Relaxed structures from a DFT study of In on Au's site at the intrinsic stacking fault on (111) in Au (Fm-3m)

They can include metastable forms, forms that only their symmetry keeps from distorting, and reference structures, such as a clean host or a free molecule. Many lattices were held, and may come from another functional. Learned potentials proposed many of the starting structures, and made any amorphous part.

A periodic cell with the fault and a point defect at one site (131 Au and 1 In atoms), relaxed in r2SCAN:
132
Lattice="8.7537 -5.054 0 0 10.108 0 0 0 26.2549" pbc="T T T"
Au 5.836 -3.369 2.359
Au 1.459 -0.843 2.358
Au 4.376 -0.842 2.358
Au 7.295 -0.842 2.359
Au -0.001 1.685 2.358
Au 2.919 1.685 2.358
Au 5.836 1.685 2.359
Au 1.459 4.211 2.358
Au 4.377 4.212 2.359
Au 7.296 4.212 2.358
Au 0 6.739 2.359
Au 2.918 6.739 2.359
Au 7.295 -4.211 4.739
Au 2.917 -1.685 4.739
Au 5.833 -1.683 4.738
Au 1.459 0.842 4.736
Au 4.377 0.843 4.739
Au 7.295 0.842 4.74
Au -0.001 3.369 4.739
Au 2.919 3.369 4.739
Au 5.839 3.371 4.738
Au 1.459 5.893 4.738
Au 4.377 5.896 4.74
Au 0.001 8.423 4.739
Au 7.289 -2.524 7.116
Au 0.001 0.001 7.12
Au 2.917 0.001 7.12
Au 5.833 0.003 7.12
Au 8.752 -0.004 7.12
Au 1.459 2.526 7.12
Au 4.382 2.53 7.116
Au 7.299 2.528 7.12
Au 2.919 5.05 7.12
Au 5.838 5.057 7.12
Au 1.459 7.575 7.116
Au 4.373 7.582 7.12
Au 5.831 -3.365 9.501
Au 8.75 -3.367 9.504
Au 4.377 -0.843 9.503
Au 7.289 -0.84 9.501
Au 2.922 1.687 9.504
Au 5.841 1.689 9.501
Au 1.459 4.212 9.503
Au 4.383 4.214 9.501
Au 7.294 4.211 9.503
Au 0.001 6.732 9.501
Au 2.917 6.732 9.501
Au 1.459 9.261 9.504
Au 5.833 -1.683 11.903
Au 8.747 -1.678 11.903
In 1.459 0.842 11.92
Au 4.386 0.845 11.903
Au 7.295 0.842 11.902
Au 2.925 3.376 11.903
Au 5.838 3.371 11.903
Au 8.751 3.36 11.903
Au 1.459 5.893 11.903
Au 4.377 5.896 11.902
Au 7.285 5.899 11.903
Au 2.92 8.414 11.903
Au 5.829 -3.365 14.315
Au 8.744 -3.364 14.319
Au 4.376 -0.842 14.317
Au 7.288 -0.838 14.315
Au 2.927 1.69 14.319
Au 5.843 1.689 14.315
Au 1.459 4.21 14.317
Au 4.384 4.216 14.315
Au 7.296 4.212 14.317
Au 0 6.73 14.315
Au 2.918 6.73 14.315
Au 1.459 9.255 14.319
Au 2.92 -1.686 16.71
Au 5.838 -1.686 16.709
Au 1.459 0.842 16.71
Au 4.379 0.841 16.71
Au 7.295 0.842 16.71
Au 0 3.372 16.71
Au 2.918 3.372 16.71
Au 5.834 3.368 16.709
Au 8.751 3.368 16.71
Au 1.459 5.899 16.709
Au 4.377 5.896 16.71
Au 7.292 5.895 16.71
Au 4.379 -2.527 19.09
Au 7.296 -2.528 19.089
Au 0 0 19.089
Au 2.918 0 19.089
Au 5.837 -0.001 19.09
Au 1.459 2.527 19.089
Au 4.375 2.526 19.089
Au 7.293 2.527 19.09
Au 0.001 5.056 19.09
Au 2.917 5.056 19.09
Au 5.835 5.053 19.09
Au 1.459 7.583 19.089
Au 5.837 -3.37 21.469
Au 1.459 -0.842 21.47
Au 4.377 -0.842 21.469
Au 7.295 -0.843 21.469
Au 0 1.685 21.47
Au 2.918 1.685 21.47
Au 5.835 1.684 21.469
Au 1.459 4.212 21.469
Au 4.376 4.211 21.469
Au 7.295 4.212 21.469
Au 0 6.74 21.469
Au 2.918 6.74 21.469
Au 7.295 -4.212 23.851
Au 2.918 -1.685 23.851
Au 5.836 -1.685 23.85
Au 1.459 0.842 23.85
Au 4.377 0.842 23.851
Au 7.295 0.842 23.85
Au 0 3.37 23.851
Au 2.918 3.37 23.851
Au 5.836 3.369 23.85
Au 1.459 5.896 23.85
Au 4.377 5.896 23.85
Au 0 8.423 23.851
Au 4.377 -2.527 26.232
Au 7.295 -2.527 26.231
Au 0 0 26.231
Au 2.917 0 26.231
Au 5.835 0 26.232
Au 1.459 2.526 26.231
Au 4.377 2.527 26.231
Au 7.295 2.527 26.232
Au 0 5.054 26.232
Au 2.918 5.054 26.232
Au 5.836 5.054 26.232
Au 1.459 7.581 26.231

A periodic cell with the fault and a point defect at one site (131 Au and 1 In atoms), relaxed in r2SCAN:
132
Lattice="8.7537 -5.054 0 0 10.108 0 0 0 26.2549" pbc="T T T"
Au 2.918 1.685 2.35
Au 5.836 -3.369 2.353
Au 1.459 -0.843 2.353
Au 4.377 -0.843 2.353
Au 7.292 -0.841 2.352
Au 0 1.685 2.353
Au 5.836 1.685 2.353
Au 1.458 4.212 2.353
Au 4.378 4.212 2.353
Au 7.297 4.213 2.352
Au 0 6.739 2.353
Au 2.918 6.736 2.352
Au 7.296 -4.21 4.735
Au 5.834 -1.685 4.735
Au 8.749 -1.682 4.731
Au 1.459 0.842 4.732
Au 4.377 0.842 4.732
Au 7.294 0.844 4.735
Au 2.918 3.369 4.732
Au 5.84 3.372 4.731
Au 1.458 5.895 4.735
Au 4.378 5.895 4.735
Au 0.002 8.423 4.735
Au 2.918 8.418 4.731
Au 7.292 -2.525 7.119
Au 2.918 -0.004 7.116
Au 5.839 -0.002 7.117
Au 8.751 0.002 7.119
Au 1.455 2.529 7.116
Au 4.38 2.529 7.116
Au 7.298 2.529 7.119
Au 2.918 5.057 7.117
Au 5.839 5.056 7.119
Au 8.751 5.052 7.117
Au 1.459 7.578 7.119
Au 4.377 7.578 7.119
Au 5.836 -3.369 9.51
Au 8.747 -3.369 9.511
Au 4.38 -0.848 9.511
Au 7.295 -0.842 9.511
In 2.918 1.685 9.521
Au 5.842 1.685 9.511
Au 1.455 4.217 9.511
Au 4.38 4.217 9.511
Au 7.295 4.212 9.511
Au 0 6.739 9.51
Au 2.918 6.739 9.511
Au 1.456 9.26 9.511
Au 5.839 -1.687 11.911
Au 8.752 -1.684 11.916
Au 1.452 0.839 11.918
Au 4.383 0.839 11.918
Au 7.298 0.841 11.911
Au 2.918 3.377 11.918
Au 5.838 3.37 11.916
Au 8.75 3.367 11.911
Au 1.459 5.9 11.911
Au 4.377 5.9 11.911
Au 7.291 5.895 11.911
Au 2.918 8.421 11.916
Au 5.836 -3.369 14.318
Au 8.752 -3.368 14.32
Au 4.377 -0.845 14.32
Au 7.292 -0.841 14.318
Au 2.918 1.685 14.322
Au 5.838 1.686 14.32
Au 1.457 4.213 14.32
Au 4.379 4.213 14.32
Au 7.297 4.213 14.318
Au 0 6.739 14.318
Au 2.918 6.736 14.318
Au 1.459 9.263 14.32
Au 7.294 -4.212 16.71
Au 5.836 -1.685 16.71
Au 8.753 -1.684 16.709
Au 1.459 0.842 16.71
Au 4.377 0.842 16.71
Au 7.295 0.842 16.71
Au 2.918 3.37 16.71
Au 5.837 3.37 16.709
Au 1.459 5.897 16.71
Au 4.377 5.897 16.71
Au 0 8.423 16.71
Au 2.918 8.422 16.709
Au 4.377 -2.527 19.089
Au 7.295 -2.527 19.089
Au 0 0 19.088
Au 2.918 0 19.089
Au 5.836 0 19.088
Au 1.459 2.527 19.089
Au 4.377 2.527 19.089
Au 7.294 2.527 19.089
Au 0 5.054 19.089
Au 2.918 5.054 19.088
Au 5.836 5.054 19.089
Au 1.459 7.581 19.089
Au 5.836 -3.369 21.468
Au 1.459 -0.842 21.469
Au 4.377 -0.842 21.469
Au 7.295 -0.842 21.469
Au 0 1.684 21.469
Au 2.918 1.685 21.467
Au 5.836 1.684 21.469
Au 1.459 4.212 21.469
Au 4.376 4.212 21.469
Au 7.295 4.212 21.469
Au 0 6.739 21.468
Au 2.918 6.739 21.469
Au 7.295 -4.212 23.848
Au 2.918 -1.685 23.847
Au 5.836 -1.685 23.848
Au 1.459 0.843 23.848
Au 4.376 0.843 23.848
Au 7.295 0.842 23.848
Au 0 3.369 23.847
Au 2.918 3.369 23.848
Au 5.836 3.369 23.847
Au 1.459 5.896 23.848
Au 4.377 5.896 23.848
Au 0 8.423 23.848
Au 4.376 -2.527 26.228
Au 7.295 -2.527 26.228
Au 0.001 0 26.227
Au 2.918 -0.001 26.228
Au 5.835 0 26.227
Au 1.458 2.527 26.228
Au 4.377 2.527 26.228
Au 7.295 2.527 26.228
Au 0 5.054 26.228
Au 2.918 5.053 26.227
Au 5.836 5.054 26.228
Au 1.459 7.581 26.228

A periodic cell with the fault and a point defect at one site (131 Au and 1 In atoms), relaxed in r2SCAN:
132
Lattice="8.7537 -5.054 0 0 10.108 0 0 0 26.2549" pbc="T T T"
Au 5.832 -3.367 2.348
Au 1.459 -0.842 2.348
Au 0 1.685 2.348
Au 2.922 1.687 2.348
Au 7.295 4.212 2.348
Au 0 6.734 2.348
Au 4.376 -0.84 2.352
Au 7.293 -0.844 2.352
Au 5.838 1.684 2.352
Au 1.46 4.21 2.352
Au 4.378 4.214 2.352
Au 2.916 6.738 2.352
Au 7.291 -4.209 4.731
Au 2.921 -1.686 4.733
Au 5.833 -1.683 4.737
Au 1.463 0.845 4.731
Au 4.38 0.844 4.737
Au 7.295 0.839 4.737
Au 0 3.373 4.733
Au 2.921 3.371 4.737
Au 5.833 3.368 4.733
Au 1.459 5.893 4.737
Au 4.374 5.898 4.737
Au 0 8.419 4.731
Au 4.377 -2.527 7.128
Au 7.292 -2.522 7.128
In 0 0 7.13
Au 2.924 0 7.128
Au 5.836 0 7.128
Au 1.462 2.532 7.128
Au 4.377 2.527 7.128
Au 7.292 2.522 7.128
Au 0 5.054 7.128
Au 2.918 5.054 7.128
Au 5.83 5.054 7.128
Au 1.462 7.576 7.128
Au 5.833 -3.368 9.522
Au 1.464 -0.845 9.524
Au 4.38 -0.844 9.518
Au 7.295 -0.839 9.518
Au 0 1.69 9.524
Au 2.921 1.686 9.522
Au 5.833 1.683 9.518
Au 1.459 4.215 9.518
Au 4.374 4.21 9.518
Au 7.29 4.209 9.524
Au 0 6.735 9.522
Au 2.921 6.737 9.518
Au 7.295 -4.212 11.915
Au 2.922 -1.687 11.917
Au 5.838 -1.684 11.912
Au 1.458 0.842 11.915
Au 4.376 0.84 11.912
Au 7.293 0.844 11.912
Au 0 3.374 11.917
Au 2.916 3.37 11.912
Au 5.831 3.367 11.917
Au 1.461 5.898 11.912
Au 4.377 5.894 11.912
Au 0 8.424 11.915
Au 5.836 -3.369 14.316
Au 1.46 -0.843 14.317
Au 4.378 -0.842 14.317
Au 7.294 -0.842 14.317
Au 0 1.686 14.317
Au 2.918 1.685 14.316
Au 5.836 1.684 14.317
Au 1.46 4.212 14.317
Au 4.376 4.212 14.317
Au 7.294 4.211 14.317
Au 0 6.739 14.316
Au 2.918 6.738 14.317
Au 7.295 -4.212 16.706
Au 2.918 -1.685 16.706
Au 5.836 -1.685 16.707
Au 1.459 0.842 16.706
Au 4.377 0.842 16.707
Au 7.295 0.843 16.707
Au 0 3.37 16.706
Au 2.918 3.369 16.707
Au 5.836 3.369 16.706
Au 1.459 5.897 16.707
Au 4.377 5.896 16.707
Au 0 8.423 16.706
Au 4.377 -2.527 19.086
Au 7.295 -2.527 19.086
Au 0 0 19.085
Au 2.918 0 19.086
Au 5.836 0 19.086
Au 1.459 2.527 19.086
Au 4.377 2.527 19.086
Au 7.295 2.527 19.086
Au 0 5.054 19.086
Au 2.918 5.054 19.086
Au 5.836 5.054 19.086
Au 1.459 7.581 19.086
Au 5.836 -3.369 21.465
Au 1.458 -0.842 21.465
Au 4.377 -0.842 21.466
Au 7.295 -0.842 21.466
Au 0 1.684 21.465
Au 2.918 1.685 21.465
Au 5.836 1.685 21.466
Au 1.459 4.212 21.466
Au 4.377 4.212 21.466
Au 7.295 4.212 21.465
Au 0 6.739 21.465
Au 2.918 6.739 21.466
Au 7.294 -4.211 23.845
Au 2.917 -1.684 23.844
Au 5.836 -1.685 23.846
Au 1.459 0.843 23.845
Au 4.377 0.843 23.846
Au 7.295 0.842 23.846
Au 0 3.368 23.844
Au 2.918 3.369 23.846
Au 5.837 3.37 23.844
Au 1.458 5.896 23.846
Au 4.377 5.897 23.846
Au 0 8.423 23.845
Au 4.374 -2.526 26.224
Au 7.294 -2.527 26.225
Au 0 0 26.222
Au 2.918 0.001 26.225
Au 5.836 0 26.225
Au 1.46 2.527 26.225
Au 4.379 2.528 26.224
Au 7.295 2.526 26.225
Au 0 5.051 26.224
Au 2.918 5.054 26.225
Au 5.835 5.055 26.225
Au 1.459 7.58 26.225

A periodic cell with the fault and a point defect at one site (131 Au and 1 In atoms), relaxed in r2SCAN:
132
Lattice="8.7537 -5.054 0 0 10.108 0 0 0 26.2549" pbc="T T T"
Au 5.836 -3.369 2.361
Au 8.748 -3.369 2.361
Au 4.38 -0.848 2.361
Au 7.295 -0.842 2.361
In 2.918 1.685 2.362
Au 5.842 1.685 2.361
Au 1.456 4.217 2.361
Au 4.38 4.217 2.361
Au 7.295 4.212 2.361
Au 0 6.739 2.361
Au 2.918 6.739 2.361
Au 1.456 9.26 2.361
Au 5.839 -1.686 4.752
Au 8.751 -1.683 4.755
Au 1.455 0.84 4.758
Au 4.381 0.84 4.758
Au 7.298 0.841 4.752
Au 2.918 3.374 4.758
Au 5.839 3.371 4.755
Au 8.751 3.368 4.752
Au 1.459 5.9 4.752
Au 4.377 5.9 4.752
Au 7.292 5.895 4.752
Au 2.918 8.42 4.755
Au 4.378 -2.525 7.136
Au 7.295 -2.529 7.136
Au 2.918 0 7.14
Au 5.84 -0.002 7.14
Au 1.459 2.527 7.14
Au 4.377 2.527 7.14
Au 7.294 2.525 7.136
Au 0.002 5.054 7.136
Au 2.918 5.059 7.14
Au 5.834 5.054 7.136
Au 8.749 5.051 7.14
Au 1.458 7.583 7.136
Au 5.836 -3.369 9.518
Au 1.458 -0.842 9.517
Au 4.378 -0.842 9.517
Au 7.297 -0.844 9.519
Au 0 1.684 9.517
Au 2.918 1.685 9.52
Au 5.836 1.684 9.517
Au 1.459 4.212 9.517
Au 4.377 4.212 9.517
Au 7.293 4.21 9.519
Au 0 6.739 9.518
Au 2.918 6.741 9.519
Au 7.295 -4.212 11.907
Au 2.918 -1.684 11.908
Au 5.836 -1.684 11.907
Au 1.459 0.842 11.907
Au 4.377 0.842 11.907
Au 7.294 0.842 11.907
Au 0.001 3.369 11.908
Au 2.918 3.37 11.907
Au 5.835 3.369 11.908
Au 1.459 5.896 11.907
Au 4.376 5.896 11.907
Au 0 8.424 11.907
Au 5.836 -3.369 14.31
Au 1.458 -0.842 14.311
Au 4.377 -0.842 14.311
Au 7.295 -0.843 14.31
Au 0 1.684 14.311
Au 2.918 1.685 14.309
Au 5.836 1.684 14.311
Au 1.459 4.212 14.311
Au 4.376 4.212 14.311
Au 7.294 4.211 14.31
Au 0 6.739 14.31
Au 2.918 6.739 14.31
Au 7.295 -4.212 16.701
Au 2.918 -1.685 16.7
Au 5.836 -1.685 16.701
Au 1.46 0.843 16.7
Au 4.376 0.843 16.7
Au 7.295 0.842 16.701
Au 0 3.369 16.7
Au 2.918 3.369 16.7
Au 5.836 3.369 16.7
Au 1.459 5.896 16.701
Au 4.377 5.896 16.701
Au 0 8.423 16.701
Au 4.376 -2.527 19.081
Au 7.295 -2.527 19.081
Au 0.001 0 19.079
Au 2.918 -0.001 19.08
Au 5.835 0 19.079
Au 1.458 2.527 19.08
Au 4.377 2.527 19.08
Au 7.294 2.527 19.081
Au 0 5.054 19.081
Au 2.918 5.053 19.079
Au 5.836 5.054 19.081
Au 1.459 7.581 19.081
Au 5.836 -3.369 21.459
Au 1.459 -0.843 21.46
Au 4.377 -0.843 21.46
Au 7.292 -0.841 21.459
Au 0 1.685 21.46
Au 2.918 1.685 21.457
Au 5.836 1.685 21.46
Au 1.458 4.212 21.46
Au 4.378 4.212 21.46
Au 7.297 4.213 21.459
Au 0 6.739 21.459
Au 2.918 6.736 21.459
Au 7.295 -4.21 23.841
Au 5.834 -1.685 23.841
Au 8.749 -1.682 23.837
Au 1.459 0.842 23.837
Au 4.377 0.842 23.837
Au 7.294 0.844 23.841
Au 2.918 3.369 23.837
Au 5.84 3.372 23.837
Au 1.457 5.895 23.841
Au 4.378 5.895 23.841
Au 0.002 8.423 23.841
Au 2.918 8.418 23.837
Au 7.292 -2.525 26.225
Au 2.918 -0.005 26.219
Au 5.839 -0.002 26.222
Au 8.751 0.002 26.225
Au 1.455 2.529 26.219
Au 4.381 2.529 26.219
Au 7.298 2.529 26.225
Au 2.918 5.057 26.222
Au 5.839 5.056 26.225
Au 8.751 5.052 26.222
Au 1.459 7.578 26.225
Au 4.377 7.578 26.225

A periodic cell with the fault and a point defect at one site (131 Au and 1 In atoms), relaxed in r2SCAN:
132
Lattice="8.7537 -5.054 0 0 10.108 0 0 0 26.2549" pbc="T T T"
Au 5.833 -3.368 2.373
Au 1.463 -0.845 2.375
Au 4.38 -0.844 2.369
Au 7.295 -0.839 2.369
Au 0 1.69 2.375
Au 2.921 1.686 2.373
Au 5.833 1.683 2.369
Au 1.459 4.215 2.369
Au 4.374 4.21 2.369
Au 7.29 4.209 2.375
Au 0 6.735 2.373
Au 2.921 6.737 2.369
Au 7.295 -4.212 4.757
Au 2.922 -1.687 4.758
Au 5.838 -1.684 4.753
Au 1.459 0.842 4.757
Au 4.376 0.84 4.753
Au 7.293 0.844 4.753
Au 0 3.374 4.758
Au 2.916 3.37 4.753
Au 5.831 3.367 4.758
Au 1.46 5.898 4.753
Au 4.378 5.894 4.753
Au 0 8.423 4.757
Au 4.379 -2.528 7.136
Au 7.295 -2.526 7.135
Au 0 0 7.138
Au 2.918 -0.001 7.135
Au 5.836 0 7.135
Au 1.459 2.528 7.135
Au 4.374 2.526 7.136
Au 7.294 2.527 7.135
Au 0 5.057 7.136
Au 2.918 5.054 7.135
Au 5.835 5.053 7.135
Au 1.46 7.581 7.135
Au 5.836 -3.37 9.515
Au 1.46 -0.843 9.514
Au 4.377 -0.843 9.514
Au 7.295 -0.842 9.514
Au 0 1.685 9.514
Au 2.917 1.684 9.515
Au 5.836 1.685 9.514
Au 1.459 4.212 9.514
Au 4.377 4.211 9.514
Au 7.294 4.211 9.514
Au 0 6.739 9.515
Au 2.918 6.739 9.514
Au 7.295 -4.212 11.904
Au 2.918 -1.684 11.905
Au 5.836 -1.685 11.904
Au 1.459 0.842 11.904
Au 4.377 0.842 11.904
Au 7.295 0.842 11.904
Au 0 3.369 11.905
Au 2.918 3.369 11.904
Au 5.836 3.369 11.905
Au 1.459 5.896 11.904
Au 4.377 5.896 11.904
Au 0 8.424 11.904
Au 5.836 -3.369 14.307
Au 1.459 -0.842 14.307
Au 4.377 -0.842 14.308
Au 7.295 -0.842 14.308
Au 0 1.684 14.307
Au 2.918 1.684 14.307
Au 5.836 1.685 14.308
Au 1.459 4.212 14.308
Au 4.377 4.212 14.308
Au 7.295 4.212 14.307
Au 0 6.739 14.307
Au 2.918 6.739 14.308
Au 7.294 -4.211 16.697
Au 2.917 -1.684 16.696
Au 5.836 -1.685 16.698
Au 1.46 0.843 16.697
Au 4.377 0.843 16.698
Au 7.295 0.842 16.698
Au 0 3.369 16.696
Au 2.918 3.369 16.698
Au 5.836 3.37 16.696
Au 1.459 5.896 16.698
Au 4.377 5.897 16.698
Au 0 8.423 16.697
Au 4.374 -2.526 19.076
Au 7.294 -2.527 19.077
Au 0 0 19.074
Au 2.918 0.001 19.077
Au 5.836 0 19.077
Au 1.46 2.527 19.077
Au 4.379 2.528 19.076
Au 7.295 2.526 19.077
Au 0 5.051 19.076
Au 2.918 5.054 19.077
Au 5.835 5.055 19.077
Au 1.459 7.58 19.077
Au 5.831 -3.367 21.454
Au 1.459 -0.842 21.454
Au 4.376 -0.84 21.458
Au 7.293 -0.844 21.458
Au 0 1.685 21.454
Au 2.922 1.687 21.454
Au 5.838 1.684 21.458
Au 1.46 4.21 21.458
Au 4.378 4.214 21.458
Au 7.295 4.212 21.454
Au 0 6.734 21.454
Au 2.916 6.738 21.458
Au 7.29 -4.209 23.836
Au 2.921 -1.686 23.839
Au 5.833 -1.683 23.842
Au 1.463 0.845 23.836
Au 4.38 0.844 23.842
Au 7.295 0.839 23.842
Au 0 3.373 23.839
Au 2.921 3.371 23.842
Au 5.833 3.368 23.839
Au 1.459 5.893 23.842
Au 4.374 5.898 23.842
Au 0 8.418 23.836
Au 4.377 -2.527 26.233
Au 7.292 -2.522 26.233
In 0 0 26.233
Au 2.924 0 26.233
Au 5.836 0 26.233
Au 1.462 2.532 26.233
Au 4.377 2.527 26.233
Au 7.292 2.522 26.233
Au 0 5.054 26.233
Au 2.918 5.054 26.233
Au 5.83 5.054 26.233
Au 1.462 7.576 26.233
